Relaxed surfaces of SrPtO3 (Pnma)

Miller indices refer to the conventional cell with roughly a = 7.0 Å, b = 3.2 Å, c = 11.6 Å. A slab's termination, or an adsorbate's site, needn't be the most stable one. Unless it was free, the lattice is the bulk crystal's, which may come from another functional.

A (101) slab (24 O, 8 Pt and 8 Sr atoms), relaxed in r2SCAN:
40
Lattice="3.2334 0 0 0 13.4286 0 0 0 27.1993" pbc="T T F"
O 2.425 1.225 7.89
Sr 0.808 2.874 8.387
O 0.808 5.421 8.66
O 0.808 12.25 8.833
Pt 2.425 13.409 9.381
Sr 2.425 10.409 9.585
Pt 2.425 5.592 9.88
O 2.425 7.765 9.937
O 0.808 0.989 10.187
O 2.425 3.63 10.161
O 0.808 5.84 11.164
Pt 0.808 7.877 11.236
O 0.808 9.885 11.268
O 2.425 12.355 11.256
Pt 0.808 13.407 12.004
Sr 0.808 3.202 12.068
O 2.425 7.87 12.496
O 2.425 1.067 12.62
Sr 2.425 10.468 13.193
O 2.425 4.511 13.509
O 0.808 12.345 13.691
Sr 0.808 6.388 14.006
O 0.808 2.36 14.579
O 0.808 8.986 14.703
Sr 2.425 0.226 15.131
Pt 2.425 3.45 15.196
O 0.808 4.501 15.943
O 2.425 6.971 15.931
Pt 2.425 8.979 15.963
O 2.425 11.017 16.035
O 2.425 2.439 17.012
O 0.808 13.226 17.038
O 0.808 9.091 17.262
Pt 0.808 11.264 17.319
Sr 0.808 6.447 17.614
Pt 0.808 3.447 17.818
O 2.425 4.607 18.366
O 2.425 11.435 18.539
Sr 2.425 0.553 18.812
O 0.808 2.203 19.309

A (211) slab (60 O, 20 Pt and 20 Sr atoms), relaxed in r2SCAN:
100
Lattice="9.3726 0 0 2.2309 11.8227 0 0 0 27.2888" pbc="T T F"
O 4.264 3.078 7.195
O 6.37 1.153 8.198
Pt 4.639 1.723 8.321
Sr 3.723 8.749 8.519
O 1.713 6.52 8.666
O 6.169 9.022 8.743
O 8.488 7.618 8.778
Sr 8.446 10.314 8.768
O 2.707 1.907 8.861
O 10.858 9.794 8.893
Sr 3.16 4.481 8.991
Pt 6.648 7.161 9.109
Pt 9.4 5.862 9.208
Sr 8.314 2.579 9.277
O 4.662 6.534 9.288
O 0.817 4.058 9.442
O 7.382 5.183 9.391
O 3.871 11.14 9.439
O 4.327 0.356 9.875
Pt 11.386 11.384 9.909
O 7.199 0.087 10.454
Pt 2.477 0.85 10.461
Sr 10.685 8.149 10.79
O 0.49 1.257 10.962
O 3.809 8.489 11.014
O 6.336 7.091 11.091
Sr 6.009 9.866 11.124
O 8.992 5.923 11.159
O 8.488 9.377 11.198
Pt 4.375 6.605 11.293
Pt 7.132 5.214 11.421
Sr 5.677 1.971 11.519
O 3.218 2.368 11.491
O 7.842 3.372 11.575
O 5.16 4.671 11.631
O 2.48 5.985 11.583
Sr 1.163 3.751 11.874
O 11.062 10.588 11.857
Pt 9.114 10.974 12.199
O 4.379 11.65 12.265
O 7.204 11.485 12.693
Pt 0.263 0.385 12.821
O 7.653 0.799 13.232
Sr 8.406 7.662 13.164
O 6.839 5.398 13.441
O 4.185 6.656 13.357
O 1.547 8.025 13.37
Sr 3.744 9.368 13.449
O 6.218 8.896 13.53
Pt 2.204 6.165 13.6
Pt 4.937 4.731 13.689
Sr 3.398 1.528 13.84
O 0.924 2 13.759
O 9.676 5.498 13.847
O 5.595 2.871 13.918
O 2.956 4.24 13.931
Sr 8.108 3.234 14.125
O 8.862 10.097 14.057
Pt 6.879 10.511 14.467
O 2.169 11.234 14.595
O 4.993 11.069 15.024
Pt 9.632 11.744 15.09
O 5.453 0.309 15.432
Sr 5.978 7.145 15.415
O 4.662 4.911 15.706
O 1.982 6.225 15.658
O 8.673 7.524 15.714
O 3.923 8.528 15.798
Sr 10.837 8.926 15.77
Pt 9.382 5.682 15.868
Pt 2.766 4.291 15.995
O 8.026 1.519 16.091
O 7.522 4.973 16.13
Sr 1.132 1.03 16.165
O 0.806 3.805 16.197
O 3.333 2.407 16.274
O 6.652 9.639 16.327
Sr 5.829 2.748 16.499
Pt 4.665 10.047 16.828
O 9.315 10.809 16.835
O 2.814 10.54 17.414
Pt 7.36 11.334 17.38
O 6.325 6.838 17.847
O 5.502 11.578 17.85
O 9.132 5.713 17.898
O 2.48 4.362 18.001
Sr 8.2 8.317 18.012
Pt 7.114 5.034 18.081
Pt 9.866 3.735 18.18
Sr 3.981 6.415 18.298
O 5.656 1.102 18.396
O 4.435 8.989 18.428
Sr 8.069 0.582 18.521
O 0.973 1.874 18.546
O 8.026 3.278 18.51
O 5.429 4.376 18.623
Sr 3.418 2.147 18.769
Pt 2.503 9.173 18.968
O 10.145 9.743 19.091
O 2.877 7.818 20.094

A (210) slab (60 O, 20 Pt and 20 Sr atoms), relaxed in r2SCAN:
100
Lattice="9.3726 0 0 0 11.5888 0 0 0 26.6955" pbc="T T F"
Sr 3.724 7.936 7.722
Sr 8.41 9.448 7.722
O 6.166 8.273 7.852
O 1.48 9.11 7.852
O 8.554 6.908 8.177
O 3.868 10.475 8.177
O 6.511 0.042 8.319
O 1.825 5.752 8.319
Pt 6.7 6.522 8.577
Pt 2.014 10.861 8.577
Pt 4.805 0.541 8.944
Pt 0.119 5.253 8.944
O 4.712 5.941 8.887
O 0.026 11.442 8.887
O 2.765 1.108 9.24
O 7.452 4.686 9.24
Sr 8.09 2.071 9.375
Sr 3.404 3.723 9.375
O 5.552 2.28 9.484
O 0.865 3.514 9.484
Sr 1.322 7.819 10.027
Sr 6.008 9.565 10.027
O 3.805 8.238 10.187
O 8.491 9.145 10.187
O 6.359 6.894 10.53
O 1.673 10.489 10.53
O 4.335 0.033 10.824
O 9.022 5.762 10.824
Pt 4.399 6.451 10.825
Pt 9.086 10.932 10.825
Pt 2.476 0.68 11.222
Pt 7.163 5.114 11.222
O 2.506 5.869 11.222
O 7.192 11.514 11.222
O 0.493 1.151 11.55
O 5.179 4.643 11.55
O 3.201 2.438 11.752
O 7.887 3.357 11.752
Sr 5.736 2.028 11.915
Sr 1.05 3.766 11.915
Sr 8.405 7.855 12.431
Sr 3.719 9.528 12.431
O 1.535 8.235 12.544
O 6.221 9.148 12.544
O 4.177 6.926 12.83
O 8.863 10.457 12.83
O 2.162 0.076 13.162
O 6.848 5.719 13.162
Pt 2.198 6.463 13.15
Pt 6.884 10.92 13.15
Pt 0.258 0.669 13.545
Pt 4.944 5.125 13.545
O 0.294 5.87 13.533
O 4.98 11.513 13.533
O 7.651 1.132 13.865
O 2.965 4.662 13.865
O 0.921 2.441 14.151
O 5.607 3.353 14.151
Sr 3.423 2.061 14.264
Sr 8.109 3.733 14.264
Sr 6.092 7.823 14.781
Sr 1.405 9.56 14.781
O 8.627 8.232 14.943
O 3.941 9.151 14.943
O 1.963 6.946 15.146
O 6.649 10.437 15.146
O 9.322 0.075 15.473
O 4.636 5.719 15.473
Pt 9.352 6.475 15.474
Pt 4.665 10.908 15.474
Pt 7.429 0.657 15.87
Pt 2.742 5.138 15.87
O 7.493 5.827 15.872
O 2.806 11.556 15.872
O 5.469 1.099 16.165
O 0.783 4.695 16.165
O 8.023 2.444 16.508
O 3.337 3.351 16.508
Sr 1.134 2.024 16.668
Sr 5.82 3.77 16.668
O 6.276 8.074 17.211
O 1.59 9.309 17.211
Sr 3.738 7.866 17.32
Sr 8.424 9.518 17.32
O 9.063 6.903 17.455
O 4.376 10.481 17.455
O 7.116 0.147 17.808
O 2.43 5.648 17.808
Pt 7.023 6.336 17.752
Pt 2.337 11.048 17.752
Pt 5.128 0.728 18.118
Pt 0.442 5.067 18.118
O 5.317 5.836 18.377
O 0.631 11.547 18.377
O 3.274 1.113 18.519
O 7.96 4.681 18.519
O 5.662 2.479 18.844
O 0.976 3.316 18.844
Sr 8.104 2.141 18.973
Sr 3.418 3.653 18.973

A (211) slab (60 O, 20 Pt and 20 Sr atoms), relaxed in r2SCAN:
100
Lattice="9.3726 0 0 2.2309 11.8227 0 0 0 26.4527" pbc="T T F"
O 6.182 2.396 7.33
O 8.763 0.507 7.827
Pt 4.775 1.644 8.132
Sr 3.712 8.755 8.13
O 1.785 6.482 8.294
O 6.174 9.025 8.325
Sr 8.498 10.178 8.323
O 2.845 1.792 8.362
O 8.518 7.608 8.351
Sr 8.323 2.717 8.649
O 10.842 9.715 8.574
Pt 6.672 7.166 8.7
Pt 9.456 5.869 8.812
Sr 3.234 4.402 8.92
O 4.69 6.528 8.89
O 7.417 5.222 8.98
O 0.893 4.078 9.063
O 3.825 11.048 9.208
Pt 11.295 11.423 9.448
O 4.285 0.32 9.537
O 7.125 0.055 9.997
Pt 2.434 0.854 10.064
Sr 10.717 8.138 10.435
O 0.448 1.287 10.518
O 3.835 8.481 10.635
O 6.359 7.104 10.686
Sr 6.008 9.867 10.716
O 9.009 5.931 10.759
O 8.486 9.348 10.781
Pt 4.403 6.61 10.895
O 3.205 2.444 10.988
Pt 7.15 5.218 11.006
Sr 5.747 1.977 11.153
O 7.853 3.379 11.159
O 5.176 4.663 11.21
O 2.511 5.954 11.173
O 11.097 10.577 11.387
Sr 1.079 3.735 11.487
Pt 9.115 10.952 11.768
O 4.357 11.712 11.862
O 7.205 11.478 12.297
Pt 0.237 0.393 12.386
Sr 8.405 7.663 12.724
O 7.624 0.787 12.807
O 6.841 5.397 13.025
O 4.188 6.661 12.955
O 1.555 8.017 12.964
O 6.236 8.891 13.104
Sr 3.746 9.357 13.055
Pt 2.207 6.157 13.185
O 0.906 2.006 13.348
Pt 4.935 4.739 13.268
Sr 3.396 1.539 13.397
O 9.674 5.499 13.428
O 5.587 2.879 13.488
O 2.954 4.235 13.498
O 8.89 10.109 13.645
Sr 8.109 3.233 13.728
Pt 6.905 10.503 14.067
O 2.167 11.241 14.156
O 5.016 11.007 14.59
Pt 9.63 11.767 14.685
Sr 6.062 7.161 14.965
O 5.417 0.32 15.066
O 1.966 6.233 15.243
O 4.631 4.942 15.28
O 8.661 7.517 15.294
Sr 10.768 8.919 15.299
Pt 9.364 5.678 15.447
O 3.936 8.452 15.464
Pt 2.739 4.286 15.558
Sr 1.133 1.029 15.737
O 8.028 1.548 15.672
O 7.505 4.965 15.694
O 3.307 2.415 15.817
O 0.783 3.792 15.766
O 6.693 9.609 15.934
Sr 5.798 2.758 16.018
Pt 4.708 10.042 16.389
O 9.389 10.841 16.456
O 2.857 10.576 16.916
Pt 7.45 11.296 17.004
O 5.547 11.671 17.245
O 6.248 6.818 17.389
O 9.098 5.674 17.473
Sr 3.908 6.494 17.532
O 2.452 4.368 17.562
Pt 7.058 5.027 17.641
Pt 9.843 3.73 17.752
Sr 8.192 8.179 17.804
O 5.672 1.182 17.878
Sr 8.017 0.718 18.129
O 0.967 1.871 18.127
O 7.996 3.288 18.101
O 4.296 9.104 18.091
O 5.356 4.414 18.159
Sr 3.43 2.142 18.323
Pt 2.366 9.252 18.321
O 7.752 10.39 18.625
O 10.332 8.5 19.123

A (310) slab (72 O, 24 Pt and 24 Sr atoms), relaxed in r2SCAN:
120
Lattice="11.5888 0 0 0 11.8372 0 0 0 27.9882" pbc="T T F"
O 9.078 0.187 7.659
Sr 8.266 9.78 8.004
O 10.697 9.975 8.173
Pt 10.845 0.118 8.28
O 11.345 1.903 8.541
O 8.345 7.527 8.689
Sr 9.527 5.36 8.965
O 11.473 7.414 9.191
O 5.995 9.325 9.286
O 0.987 11.274 9.292
O 6.896 5.368 9.41
Pt 6.542 7.252 9.425
Pt 0.449 9.208 9.4
O 9.124 3.12 9.734
Sr 7.965 1.001 9.823
Sr 3.568 10.162 9.851
O 5.757 2.824 10.108
O 4.692 6.688 10.233
O 2.112 8.445 10.243
O 11.499 4.642 10.307
Pt 10.937 2.629 10.352
Pt 5.264 4.626 10.366
O 8.269 10.372 10.429
Sr 2.036 5.998 10.556
O 10.381 0.769 10.805
Sr 9.566 8.116 10.854
O 5.887 0.067 11.137
O 3.53 4.039 11.09
Pt 0.629 0.043 11.223
O 1.17 2.016 11.184
O 0.004 9.963 11.205
Pt 6.469 9.965 11.157
O 6.896 7.991 11.274
O 9.137 5.775 11.44
Sr 3.79 1.647 11.529
Sr 7.841 3.629 11.757
O 2.486 11.265 11.751
O 4.637 9.325 12.026
O 5.777 5.439 12.116
Pt 5.127 7.328 12.129
O 10.481 3.298 12.249
Pt 10.922 5.28 12.166
O 11.504 7.232 12.219
O 8.198 1.216 12.349
Sr 1.941 8.774 12.645
Sr 9.541 10.915 12.61
O 3.381 6.716 12.823
Pt 6.427 0.73 13.034
O 1.127 4.688 13.041
O 0.149 0.703 13.11
Pt 0.691 2.659 13.079
O 5.847 2.675 13.078
O 6.898 10.567 13.089
O 9.139 8.455 13.302
Sr 3.789 4.292 13.531
O 2.489 2.131 13.733
Sr 7.898 6.286 13.67
O 4.625 0.115 13.897
Pt 10.897 7.891 14.038
O 5.711 8.01 13.966
O 11.505 9.832 14.022
Pt 5.102 9.951 13.951
O 10.419 5.89 14.091
O 8.283 3.874 14.255
Sr 2.104 11.556 14.318
Sr 9.584 1.713 14.457
O 3.344 9.387 14.687
O 6.922 1.317 14.947
O 0.053 3.33 14.911
Pt 6.486 3.346 14.909
O 5.943 5.301 14.878
O 1.103 7.275 14.899
Pt 0.632 5.274 14.954
O 9.176 11.126 15.165
Sr 7.735 9.068 15.344
Sr 3.747 6.927 15.378
O 2.403 4.788 15.639
O 4.686 2.706 15.74
Pt 5.128 0.725 15.822
O 5.709 10.61 15.77
O 11.572 0.566 15.872
Pt 10.921 10.514 15.859
O 10.431 8.517 15.963
Sr 2.047 2.376 16.231
O 8.28 6.577 16.237
O 3.343 0.23 16.548
Sr 9.584 4.358 16.46
O 1.101 9.851 16.714
O 6.964 3.989 16.804
Pt 6.424 5.962 16.765
Pt 0.675 7.877 16.832
O 5.798 7.878 16.783
O 9.324 1.966 16.898
O 0.092 5.938 16.851
Sr 3.771 9.726 17.135
O 4.586 5.236 17.184
Sr 7.831 0.006 17.432
Pt 11.058 1.379 17.623
Pt 5.142 3.376 17.636
O 2.475 7.47 17.56
O 5.705 1.363 17.681
O 7.907 9.397 17.745
O 10.486 11.154 17.755
O 11.551 3.18 17.881
Sr 9.362 7.68 18.137
Sr 2.171 5.004 18.166
O 3.33 2.884 18.254
O 1.101 0.636 18.578
Pt 6.243 8.634 18.588
Pt 0.748 10.589 18.563
O 6.782 6.568 18.696
O 0.201 8.517 18.702
O 5.679 10.428 18.797
Sr 3.733 0.645 19.024
O 2.551 10.315 19.299
O 5.551 4.102 19.448
Pt 5.05 5.887 19.708
O 4.903 7.867 19.815
Sr 2.472 8.062 19.984
O 3.284 5.818 20.33

A (112) slab (48 O, 16 Pt and 16 Sr atoms), relaxed in r2SCAN:
80
Lattice="7.5154 0 0 2.7822 12.976 0 0 0 25.6525" pbc="T T F"
O 8.945 11.446 7.628
O 3.593 1.491 7.9
O 5.992 6.496 7.881
Pt 4.933 8.022 7.869
O 5.202 9.806 7.852
Sr 6.594 11.934 8.049
O 4.01 12.787 8.01
O 3.419 7.307 8.816
Sr 9.295 9.303 8.809
Pt 9.765 12.718 8.831
Sr 2.077 5.138 8.886
Pt 2.148 1.289 9.085
O 7.386 4.32 9.247
Sr 5.457 2.722 9.343
O 8.162 7.105 9.275
Pt 6.507 6.072 9.735
O 7.952 12.948 9.916
O 0.271 1.245 10.073
O 2.908 2.863 10.055
O 7.491 10.234 10.175
O 4.716 5.138 10.314
O 5.589 7.741 10.414
O 2.525 11.579 10.461
O 5.109 12.907 10.544
Pt 3.797 6.967 10.773
Sr 5.141 10.203 10.865
O 3.021 8.772 11.122
O 2.076 5.972 11.371
Pt 8.237 11.607 11.407
Sr 0.877 3.564 11.47
Sr 8.087 8.075 11.585
Pt 0.664 0.004 11.664
O 6.829 5.622 11.71
O 5.918 2.929 11.81
Sr 3.915 1.383 12.011
Pt 5.126 4.689 12.293
O 6.531 11.695 12.488
O 6.387 0.02 12.671
O 4.175 6.502 12.718
O 1.48 1.406 12.766
O 3.34 3.848 12.935
O 6.035 8.944 12.887
O 8.644 10.329 12.981
O 3.767 11.631 13.164
Pt 2.389 5.661 13.359
Sr 3.601 8.967 13.641
O 1.598 7.421 13.842
O 8.201 4.728 13.943
Pt 6.851 10.346 13.989
Sr 6.943 2.274 14.068
Sr 6.638 6.786 14.182
Pt 9.576 11.719 14.246
O 5.439 4.378 14.282
O 4.495 1.578 14.531
Sr 2.375 0.147 14.788
Pt 3.719 3.383 14.879
O 5.189 10.419 15.109
O 1.926 2.609 15.239
O 7.773 11.747 15.191
O 2.8 5.212 15.338
O 0.024 0.115 15.477
O 4.607 7.487 15.597
O 7.245 9.105 15.58
O 2.346 10.378 15.737
Pt 1.008 4.278 15.917
Sr 2.059 7.628 16.309
O 6.869 3.245 16.377
O 7.645 6.03 16.406
Pt 5.368 9.061 16.568
Sr 5.736 1.047 16.843
O 4.096 3.043 16.837
Sr 5.439 5.212 16.766
Pt 8.048 10.608 16.822
O 6.288 10.538 17.643
Sr 3.703 11.391 17.603
O 2.313 0.544 17.801
Pt 2.582 2.328 17.783
O 1.524 3.854 17.772
O 3.923 8.859 17.753
O 8.868 11.88 18.024

A (114) slab (60 O, 20 Pt and 20 Sr atoms), relaxed in r2SCAN:
100
Lattice="7.5154 0 0 -1.951 16.4503 0 0 0 25.4191" pbc="T T F"
O 1.21 13.675 7.598
O 0.02 1.542 7.877
O 6.091 7.346 7.931
O 4.177 13.267 7.996
Sr -0.801 15.853 8.026
O 3.328 0.066 8.266
O 1.2 10.974 8.304
Pt 2.576 12.462 8.301
Sr 5.147 1.567 8.384
Pt 5.014 5.943 8.417
O 2.518 2.704 8.563
Sr 1.073 6.728 8.57
O 0.376 4.343 8.776
Sr 4.988 9.522 8.775
O 5.033 4.045 8.91
Pt 0.181 12.653 8.937
O 3.202 5.495 9.03
O 2.728 8.511 9.037
Pt 0.727 2.543 9.347
O -1.289 11.515 9.628
O 3.378 11.138 9.68
O 4.128 16.014 9.772
O -0.383 14.269 9.879
Pt 3.405 3.737 9.998
Pt 1.739 9.98 10.008
O -0.026 8.947 10.337
O 1.123 0.768 10.4
Sr 4.807 13.627 10.351
O 6.516 2.249 10.485
Sr 1.739 15.834 10.505
Sr 6.735 4.841 10.86
O 3.735 1.997 10.973
O 1.645 3.404 11.033
Sr 3.608 7.195 11.007
O 1.207 6.428 11.057
O 0.839 11.417 11.132
Pt -0.946 10.562 11.336
Pt 6.846 0.446 11.366
O 4.234 4.743 11.484
O 4.85 9.447 11.547
O 2.087 9.029 11.792
O 2.734 13.843 11.805
Pt 2.046 1.659 12.04
Pt 0.398 7.929 12.068
O 5.774 12.139 12.238
O 6.125 6.962 12.345
Sr 3.315 11.404 12.351
O 5.3 15.141 12.393
O 5.17 0.157 12.502
Sr 0.335 13.613 12.488
Sr 5.23 2.837 12.932
O 0.395 16.293 12.917
O 0.264 1.309 13.026
Sr 2.249 5.046 13.068
O -0.561 9.488 13.074
O -0.21 4.312 13.181
Pt 5.167 8.521 13.351
Pt 3.519 14.791 13.38
O 2.83 2.607 13.614
O 3.478 7.421 13.627
O 0.714 7.003 13.872
O 1.33 11.707 13.935
Pt 6.51 5.888 14.083
Pt -1.282 16.004 14.053
O 4.726 5.033 14.287
Sr 1.957 9.255 14.412
O 4.358 10.022 14.362
O 3.92 13.046 14.386
O 1.83 14.453 14.446
Sr -1.17 11.609 14.559
Sr 3.825 0.616 14.914
O -0.952 14.201 14.935
O 4.442 15.683 15.019
Sr 0.758 2.824 15.068
O 5.591 7.503 15.082
Pt 3.825 6.47 15.411
Pt 2.159 12.713 15.421
O 5.948 2.182 15.54
O 1.437 0.436 15.647
O 2.186 5.313 15.739
O 6.853 4.936 15.791
Pt 4.837 13.907 16.072
O 2.836 7.939 16.382
O 2.363 10.955 16.389
Pt 5.384 3.797 16.482
O 0.531 12.405 16.509
Sr 0.576 6.928 16.644
O 5.189 12.107 16.643
Sr 4.492 9.722 16.849
O 3.046 13.746 16.856
Pt 0.55 10.507 17.002
Sr 0.418 14.883 17.035
Pt 2.988 3.988 17.118
O 4.365 5.476 17.115
O 2.237 16.384 17.153
Sr 6.365 0.597 17.393
O 1.387 3.183 17.424
O -0.527 9.104 17.488
O 5.544 14.908 17.542
O 4.355 2.775 17.821
